Relaxed structures: W on CdSe(0001)

The contact is strained to fit the semiconductor's face, in one or more orientations, and the learned potential PET-MAD chose the terminations. DFT then relaxed each cell, with the semiconductor's middle held.

A periodic cell with two interfaces (Cd41Se49W84), relaxed in r2SCAN:
174
Lattice="-8.6923 0 0 2.1731 -11.2916 0 -0.2902 -1.9657 39.4077" pbc="T T T"
Se -6.519 -8.782 1.332
Se -2.173 -8.782 1.332
Se -4.346 -5.019 1.332
Se 0 -5.019 1.332
Se -6.519 -1.255 1.332
Se -2.173 -1.255 1.332
Cd -6.519 -11.292 2.212
Cd -2.173 -11.292 2.212
Cd -4.346 -7.528 2.212
Cd 0 -7.528 2.212
Cd -6.519 -3.764 2.212
Cd -2.173 -3.764 2.212
Se -6.519 -11.292 4.877
Se -2.173 -11.292 4.877
Se -4.346 -7.528 4.877
Se 0 -7.528 4.877
Se -6.519 -3.764 4.877
Se -2.173 -3.764 4.877
Cd -6.519 -8.782 5.757
Cd -2.173 -8.782 5.757
Cd -4.346 -5.019 5.757
Cd 0 -5.019 5.757
Cd -6.519 -1.255 5.757
Cd -2.173 -1.255 5.757
Se -6.584 -8.814 8.443
Se -2.203 -8.834 8.396
Se -6.427 -1.365 8.428
Se -2.07 -1.251 8.416
Se -0.077 -5.076 8.457
Se -4.381 -5.029 8.461
Cd -2.125 -11.341 9.239
Cd -4.381 -7.56 9.17
Cd -6.394 -11.331 9.263
Cd -0.056 -7.573 9.338
Cd -2.201 -3.743 9.279
Cd -6.581 -3.883 9.402
Se -1.237 -11.159 11.831
Se -4.275 -7.974 11.848
Se -5.541 -11.121 11.868
Se -6.756 -6.215 11.852
Se -2.919 -3.272 11.908
Se -7.599 -3.101 11.876
Se -0.853 -7.792 12.002
W -2.988 -11.179 13.791
W 1.402 -11.134 13.811
W -0.77 -9.618 13.819
W -5.152 -9.476 13.755
W -7.367 -7.911 13.779
W -5.083 -6.341 13.778
W -7.331 -4.727 13.798
W -5.142 -3.092 13.805
W -0.821 -3.104 13.779
W -7.29 -1.48 13.821
W -2.958 -1.443 13.781
W -2.86 -7.919 13.865
W -2.982 -4.737 13.926
W -0.827 -6.245 13.965
W -2.968 -9.56 16.012
W 1.381 -9.564 16.014
W -5.137 -7.913 16.029
W -5.169 -4.68 16.033
W -5.142 -1.48 15.996
W -0.799 -1.484 15.997
W -0.798 -11.167 16.072
W -5.143 -11.137 16.062
W -0.772 -7.918 16.093
W -2.972 -6.35 16.098
W -7.3 -6.347 16.061
W -0.781 -4.658 16.081
W -7.311 -3.089 16.072
W -2.971 -3.115 16.067
W -2.966 -11.161 18.316
W 1.383 -11.159 18.315
W -5.143 -9.555 18.296
W -0.793 -9.552 18.293
W -7.301 -7.931 18.299
W -2.97 -7.94 18.308
W -5.139 -6.331 18.307
W -0.794 -6.326 18.324
W -7.309 -4.698 18.305
W -2.969 -4.699 18.297
W -5.138 -3.093 18.305
W -0.798 -3.085 18.308
W -7.312 -1.474 18.283
W -2.97 -1.476 18.298
W -7.307 -6.333 20.544
W -5.129 -4.702 20.549
W -7.313 -3.091 20.547
W -5.125 -11.157 20.576
W -0.801 -11.16 20.579
W -2.965 -9.556 20.572
W 1.374 -9.551 20.56
W -5.129 -7.932 20.565
W -0.799 -7.935 20.562
W -2.971 -6.337 20.566
W -0.8 -4.705 20.553
W -2.971 -3.099 20.557
W -5.143 -1.479 20.576
W -0.792 -1.481 20.56
W 1.399 -11.175 22.777
W -5.142 -9.544 22.831
W -0.796 -9.541 22.846
W -7.306 -7.916 22.772
W -2.973 -7.946 22.845
W -5.149 -6.324 22.82
W -0.784 -6.332 22.784
W -7.306 -4.703 22.758
W -2.97 -4.715 22.826
W -5.157 -3.095 22.791
W -0.793 -3.119 22.786
W -7.321 -1.477 22.837
W -2.966 -1.483 22.839
W -2.969 -11.153 22.884
W -7.369 -6.282 24.931
W -0.705 -11.155 25.018
W 1.37 -9.492 24.967
W -2.917 -6.33 24.974
W -7.275 -3.147 24.99
W -3.041 -3.116 25.001
W -5.238 -11.184 25.09
W -5.125 -7.924 25.107
W -0.809 -7.916 25.104
W -5.131 -4.737 25.105
W -0.799 -4.676 25.064
W -0.817 -1.603 25.09
W -5.132 -1.472 25.119
W -2.952 -9.586 25.162
Se 1.294 -11.114 26.893
Se -7.37 -7.831 26.93
Se -4.395 -6.347 27.047
Se -6.952 -1.66 26.999
Se -2.096 -11.326 27.097
Se -1.529 -3.109 27.06
Cd -7.217 -4.799 27.419
Cd -4.598 -9.522 27.534
Cd -1.561 -6.008 27.548
Cd -4.436 -3.117 27.583
Cd -1.341 -8.812 27.771
Se -6.851 -5.625 29.982
Se -0.228 -1.909 30.031
Se -4.673 -9.458 30.138
Se -2.358 -5.674 30.096
Se -4.581 -2.139 30.094
Se -0.393 -9.473 30.168
Cd -4.616 -6.872 30.911
Cd -2.515 -10.868 30.956
Cd -6.861 -10.796 30.965
Cd -0.234 -6.961 31.018
Cd -6.869 -3.155 31.018
Cd -2.283 -3.138 31.006
Se -6.809 -10.748 33.651
Se -2.463 -10.748 33.651
Se -4.636 -6.984 33.651
Se -0.29 -6.984 33.651
Se -6.809 -3.22 33.651
Se -2.463 -3.22 33.651
Cd -4.636 -9.493 34.531
Cd -0.29 -9.493 34.531
Cd -6.809 -5.73 34.531
Cd -2.463 -5.73 34.531
Cd -4.636 -1.966 34.531
Cd -0.29 -1.966 34.531
Se -4.636 -9.493 37.196
Se -0.29 -9.493 37.196
Se -6.809 -5.73 37.196
Se -2.463 -5.73 37.196
Se -4.636 -1.966 37.196
Se -0.29 -1.966 37.196
Cd -6.809 -10.748 38.075
Cd -2.463 -10.748 38.075
Cd -4.636 -6.984 38.075
Cd -0.29 -6.984 38.075
Cd -6.809 -3.22 38.075
Cd -2.463 -3.22 38.075

A periodic cell with two interfaces (Cd26Se34W54), relaxed in r2SCAN:
114
Lattice="0 7.5277 0 -8.6923 0 0 3.7678 3.5667 39.1495" pbc="T T T"
Se -4.346 2.509 1.332
Se 0 2.509 1.332
Se -6.519 6.273 1.332
Se -2.173 6.273 1.332
Cd -6.519 3.764 2.212
Cd -2.173 3.764 2.212
Cd -4.346 7.528 2.212
Cd 0 7.528 2.212
Se -6.519 3.764 4.877
Se -2.173 3.764 4.877
Se -4.346 7.528 4.877
Se 0 7.528 4.877
Cd -4.346 2.509 5.757
Cd 0 2.509 5.757
Cd -6.519 6.273 5.757
Cd -2.173 6.273 5.757
Se -0.024 2.529 8.42
Se -4.428 2.564 8.44
Se -6.508 6.305 8.451
Se -2.153 6.271 8.452
Cd -4.336 7.569 9.205
Cd -2.23 3.759 9.254
Cd 0.024 7.568 9.277
Cd -6.591 3.798 9.396
Se -6.561 1.753 11.879
Se -1.72 2.933 11.857
Se -4.449 4.506 11.911
Se 1.095 4.719 11.851
Se -3.787 7.754 11.886
Se -0.525 7.372 12.004
W -6.113 3.624 13.646
W -2.147 8.629 13.636
W -0.296 3.652 13.777
W -4.123 6.139 13.817
W -5.141 8.599 13.849
W -3.118 3.662 13.866
W -7.127 6.156 13.898
W 0.718 8.663 13.859
W -1.253 6.11 14.041
W -7.038 2.394 16.028
W -4.138 2.374 15.962
W -1.23 2.371 16.042
W -5.107 4.882 16.012
W 0.722 4.892 16.046
W -6.061 7.4 16.026
W -2.219 4.859 16.076
W -3.179 7.404 16.054
W -0.299 7.398 16.078
W -6.053 3.634 18.234
W -0.285 3.625 18.248
W -4.139 6.145 18.243
W -2.22 8.645 18.24
W -3.183 3.634 18.266
W -1.234 6.136 18.27
W 1.651 6.142 18.257
W -5.111 8.647 18.26
W 0.706 8.651 18.253
W -4.127 2.374 20.47
W -1.242 2.382 20.483
W 1.644 2.381 20.468
W -5.109 4.889 20.467
W -2.216 4.892 20.486
W 0.696 4.895 20.479
W -6.063 7.401 20.479
W -3.169 7.399 20.47
W -0.283 7.398 20.485
W -6.049 3.637 22.642
W -3.176 3.627 22.717
W -0.293 3.637 22.72
W -4.138 6.144 22.7
W -1.25 6.147 22.706
W 1.647 6.16 22.705
W -5.124 8.649 22.672
W -2.198 8.663 22.713
W 0.68 8.671 22.693
W 1.71 2.43 24.835
W 0.758 4.872 24.847
W -1.226 2.336 24.92
W -4.154 2.407 24.862
W -5.145 4.94 24.867
W -6.096 7.447 24.893
W -3.242 7.389 24.854
W -0.343 7.354 24.934
W -2.153 4.887 24.981
Se 0.769 8.789 26.807
Se -2.756 3.209 26.858
Se -0.491 5.594 26.874
Se -4.711 6.515 26.854
Cd -5.848 3.573 27.34
Cd -2.159 7.941 27.471
Se -0.602 3.556 29.735
Se 1.6 7.316 29.737
Se -5.097 3.558 29.84
Se -2.657 7.389 29.955
Cd -0.428 5.988 30.717
Cd -4.983 6.139 30.678
Cd 1.405 9.728 30.744
Cd -2.746 9.968 30.713
Se -4.925 6.076 33.393
Se -0.578 6.076 33.393
Se -2.751 9.84 33.393
Se 1.595 9.84 33.393
Cd -4.924 3.567 34.273
Cd -0.578 3.567 34.273
Cd -2.751 7.331 34.273
Cd 1.595 7.331 34.273
Se -4.924 3.567 36.937
Se -0.578 3.567 36.937
Se -2.751 7.331 36.937
Se 1.595 7.331 36.937
Cd -4.925 6.076 37.817
Cd -0.578 6.076 37.817
Cd -2.751 9.84 37.817
Cd 1.595 9.84 37.817

A periodic cell with two interfaces (Cd41Se51W80), relaxed in r2SCAN:
172
Lattice="-8.6923 0 0 2.1731 -11.2916 0 1.2086 -0.6564 39.3242" pbc="T T T"
Se -6.519 -8.782 1.332
Se -2.173 -8.782 1.332
Se -4.346 -5.019 1.332
Se 0 -5.019 1.332
Se -6.519 -1.255 1.332
Se -2.173 -1.255 1.332
Cd -2.173 -11.292 2.212
Cd 2.173 -11.292 2.212
Cd -4.346 -7.528 2.212
Cd 0 -7.528 2.212
Cd -6.519 -3.764 2.212
Cd -2.173 -3.764 2.212
Se -2.173 -11.292 4.877
Se 2.173 -11.292 4.877
Se -4.346 -7.528 4.877
Se 0 -7.528 4.877
Se -6.519 -3.764 4.877
Se -2.173 -3.764 4.877
Cd -6.519 -8.782 5.757
Cd -2.173 -8.782 5.757
Cd -4.346 -5.019 5.757
Cd 0 -5.019 5.757
Cd -6.519 -1.255 5.757
Cd -2.173 -1.255 5.757
Se -6.484 -8.87 8.395
Se -4.388 -5.029 8.426
Se -0.025 -5.022 8.407
Se -2.163 -1.298 8.37
Se -2.202 -8.771 8.528
Se -6.496 -1.26 8.458
Cd -2.208 -3.782 9.231
Cd -2.106 -11.314 9.275
Cd 0.038 -7.543 9.262
Cd -6.557 -3.777 9.292
Cd 2.208 -11.38 9.373
Cd -4.445 -7.537 9.428
Se 0.916 -11.081 11.647
Se 1.294 -7.296 11.61
Se -4.333 -6.298 11.939
Se -4.27 -1.147 11.929
Se -6.727 -3.659 12.048
Se -1.861 -3.678 11.989
Se -4.509 -10.307 12.294
Se -1.878 -8.213 12.376
W -2.194 -1.388 13.54
W -6.364 -5.868 13.583
W -2.326 -5.731 13.626
W -4.111 -3.377 13.609
W -2.159 -10.534 13.695
W -4.218 -8.086 13.733
W 0.235 -8.058 13.746
W -6.257 -1.544 13.658
W 2.113 -10.423 13.766
W 0.042 -3.605 13.774
W -4.281 -10.42 15.21
W -2.073 -8.104 15.194
W 0.064 -5.85 15.213
W 0.085 -1.36 15.209
W 0.032 -10.369 15.288
W -6.402 -8.127 15.29
W -4.278 -5.812 15.25
W -6.421 -3.627 15.251
W -2.101 -3.584 15.296
W -4.258 -1.368 15.299
W -4.261 -8.136 16.848
W -2.102 -10.374 16.851
W 2.245 -10.388 16.886
W 0.083 -8.115 16.872
W -6.446 -5.871 16.859
W -2.095 -5.876 16.851
W -4.268 -3.608 16.862
W 0.08 -3.612 16.866
W -6.455 -1.353 16.861
W -2.089 -1.342 16.864
W -4.274 -10.388 18.425
W -6.437 -8.124 18.441
W -2.088 -8.125 18.417
W -4.269 -5.868 18.436
W 0.078 -5.864 18.431
W -6.447 -3.61 18.442
W -2.095 -3.606 18.449
W 0.074 -1.351 18.436
W -4.274 -1.345 18.449
W 0.076 -10.376 18.45
W -2.098 -10.383 20.047
W -4.262 -8.128 20.043
W -6.441 -5.868 20.035
W -2.095 -5.864 20.043
W -4.273 -3.611 20.039
W 0.071 -3.604 20.047
W 2.251 -10.382 20.073
W 0.084 -8.123 20.053
W -6.45 -1.352 20.063
W -2.101 -1.349 20.055
W -4.26 -10.391 21.621
W 0.077 -10.381 21.631
W -6.427 -8.129 21.611
W -2.079 -8.123 21.607
W -4.266 -5.874 21.616
W 0.087 -5.857 21.612
W -6.464 -3.613 21.626
W -2.103 -3.601 21.623
W -4.281 -1.35 21.631
W 0.063 -1.344 21.629
W -2.086 -10.38 23.237
W -4.248 -8.138 23.23
W 0.094 -8.086 23.244
W -6.434 -5.859 23.227
W -2.098 -5.865 23.218
W -4.292 -3.611 23.19
W 2.264 -10.381 23.271
W 0.047 -3.599 23.253
W -6.47 -1.372 23.29
W -2.108 -1.352 23.267
W -6.327 -8.079 24.748
W -4.177 -10.438 24.781
W 0.051 -10.332 24.755
W -2.029 -8.085 24.761
W -4.21 -5.792 24.837
W 0.093 -5.699 24.772
W -6.427 -3.756 24.804
W -2.258 -3.692 24.798
W -4.305 -1.427 24.792
W -0.027 -1.385 24.8
Se 2.294 -10.339 26.114
Se -2.009 -5.958 26.32
Se -4.381 -3.546 26.388
Se -0.751 -9.07 26.843
Se -5.107 -7.157 26.833
Se -3.236 -11.622 26.879
Se 1.149 -4.745 26.936
Cd -2.45 -0.853 27.083
Cd -1.133 -3.387 27.527
Cd -3.336 -8.977 27.556
Cd 1.061 -1.612 27.558
Cd 1.061 -7.344 27.685
Se -3.03 -0.685 29.794
Se -5.314 -4.388 29.85
Se -1.054 -4.411 30.024
Se -3.113 -8.255 30.087
Se -7.461 -0.733 30.092
Se 1.22 -8.076 30.192
Cd -5.313 -9.471 30.9
Cd -0.916 -9.522 30.88
Cd -3.282 -5.635 30.882
Cd 1.269 -5.459 30.925
Cd -5.195 -1.987 30.872
Cd -0.986 -1.923 30.95
Se -5.311 -9.439 33.568
Se -0.965 -9.439 33.568
Se -3.138 -5.675 33.568
Se 1.209 -5.675 33.568
Se -5.311 -1.911 33.568
Se -0.965 -1.911 33.568
Cd -3.138 -8.184 34.447
Cd 1.209 -8.184 34.447
Cd -5.311 -4.42 34.447
Cd -0.965 -4.42 34.447
Cd -7.484 -0.656 34.447
Cd -3.138 -0.656 34.447
Se -3.138 -8.184 37.112
Se 1.209 -8.184 37.112
Se -5.311 -4.42 37.112
Se -0.965 -4.42 37.112
Se -7.484 -0.656 37.112
Se -3.138 -0.656 37.112
Cd -5.311 -9.439 37.992
Cd -0.965 -9.439 37.992
Cd -3.138 -5.675 37.992
Cd 1.209 -5.675 37.992
Cd -5.311 -1.911 37.992
Cd -0.965 -1.911 37.992
